Relaxed structures from a DFT study of the aqueous cleavage of the In-O bond of In(OH)2(H2O)-OGa(OH)2(H2O) (a cluster model of an oxide of In, Ga, Zn or Sn, such as IGZO or ITO) by HF with H3O⁺; 3 further explicit waters, its parts already together

They can include metastable forms and fragments. Learned potentials proposed many of the starting structures.

The reactants' complex (1 F, 1 Ga, 18 H, 1 In and 11 O atoms, charge +1, singlet), relaxed in B3LYP-D4 in a continuum of water:
32
pbc="F F F"
O 2.604 1.828 -1.403
Ga 0.818 2.278 -1.699
O 0.394 4.011 -2.095
O -0.062 1.077 -2.834
O 0.158 1.655 -0.017
In 0.397 -0.424 0.536
O 2.567 -0.134 0.293
O 0.519 -2.531 1.164
O 0.418 -0.004 2.692
F -1.895 -2.916 1.629
O -1.434 -1.484 3.776
O 0.458 -1.155 -1.576
O -1.788 -0.587 0.529
O -2.509 0.175 -1.923
H 3.119 1.722 -2.216
H 0.978 4.635 -1.638
H 3.031 0.111 1.111
H 0.078 1.222 -3.781
H 2.713 0.628 -0.372
H -0.446 -2.832 1.354
H -0.287 -0.552 3.179
H 0.244 0.929 2.901
H -2.042 -1.505 0.832
H -1.115 -2.053 4.493
H 0.869 -3.117 0.473
H -1.666 -2.097 3.026
H 0.301 -0.387 -2.211
H 1.318 -1.538 -1.816
H -0.741 1.964 0.177
H -2.152 -0.391 -0.382
H -1.687 0.578 -2.298
H -3.16 0.893 -1.903

The products' complex (1 F, 1 Ga, 18 H, 1 In and 11 O atoms, charge +1, singlet), relaxed in B3LYP-D4 in a continuum of water:
32
pbc="F F F"
O 1.979 -1.494 -1.442
Ga 0.39 -1.418 -2.419
O -1.037 -1.502 -1.195
O 0.122 -2.752 -3.661
O 0.484 0.326 -3.096
In 0.669 1.512 0.778
O 1.147 1.99 -1.301
O -0.082 1.328 2.876
O -0.41 3.507 0.872
F 2.402 2.374 1.449
O -2.108 -0.321 2.484
O -1.285 0.78 0.066
O 1.481 -0.512 0.895
O -0.579 -2.23 1.337
H 2.311 -2.399 -1.346
H -1.866 -1.787 -1.608
H 0.866 1.314 -2.035
H 0.758 -2.699 -4.39
H 2.086 2.19 -1.446
H 0.586 0.978 3.489
H -0.334 4.019 0.049
H -0.088 4.095 1.577
H 0.792 -1.152 1.215
H -1.679 -1.168 2.203
H -0.86 0.699 2.912
H -2.859 -0.55 3.051
H -1.206 -0.078 -0.468
H -1.838 0.531 0.841
H -0.335 0.603 -3.533
H 1.742 -0.882 -0.02
H -0.453 -3.177 1.497
H -0.796 -2.126 0.37

An intermediate (1 F, 1 Ga, 18 H, 1 In and 11 O atoms, charge +1, singlet), relaxed in B3LYP-D4 in a continuum of water:
32
pbc="F F F"
O -2.665 -0.152 -2.095
Ga -0.806 -0.12 -2.199
O -0.165 0.73 -3.688
O -0.129 -1.833 -1.831
O -0.362 0.716 -0.55
In -1.076 -0.067 1.328
O -0.721 2 2.126
O -1.178 -2.172 0.548
O 0.98 -0.647 1.938
F -1.94 -0.625 3.094
O 2.351 1.192 -0.524
O -3.081 0.365 0.437
O 2.114 -1.524 -0.341
O 1.952 1.92 2.054
H -3.09 0.441 -2.732
H 0.779 0.55 -3.817
H -1.058 2.134 3.028
H -0.222 -2.478 -2.547
H 0.265 2.146 2.173
H -2.086 -2.513 0.495
H 1.453 -1.045 1.153
H 1.482 0.174 2.158
H 1.363 -1.742 -0.955
H 2.504 0.218 -0.557
H -0.809 -2.202 -0.39
H 2.783 1.568 -1.305
H -3.058 0.178 -0.561
H -3.798 -0.174 0.81
H 0.589 0.978 -0.519
H 2.737 -2.264 -0.387
H 2.632 2.411 2.538
H 2.259 1.839 1.118

An intermediate (1 F, 1 Ga, 18 H, 1 In and 11 O atoms, charge +1, singlet), relaxed in B3LYP-D4 in a continuum of water:
32
pbc="F F F"
O 0.502 0.268 -3.447
Ga -0.521 -0.182 -2.009
O -0.35 -1.957 -1.495
O -2.29 0.334 -1.885
O 0.238 0.595 -0.361
In -0.929 0.143 1.821
O -0.822 2.195 2.156
O -2.803 0.353 0.656
O 1.141 -0.356 2.559
F -1.813 -0.512 3.556
O 0.184 3.105 -0.065
O -0.907 -1.917 1.046
O 2.227 -2.682 -1.046
O 2.546 -0.399 0.273
H 0.238 1.118 -3.83
H -0.876 -2.573 -2.027
H -0.284 2.379 2.941
H -2.484 1.163 -2.349
H -0.23 2.92 0.839
H -3.294 1.154 0.9
H 1.798 -0.386 1.812
H 1.483 0.292 3.198
H 1.288 -2.483 -1.297
H -0.499 3.553 -0.587
H -2.662 0.397 -0.351
H 0.251 1.634 -0.366
H -0.7 -2.005 0.058
H -0.269 -2.481 1.514
H 1.19 0.285 -0.185
H 2.707 -2.753 -1.884
H 2.564 -1.267 -0.225
H 3.374 0.065 0.081
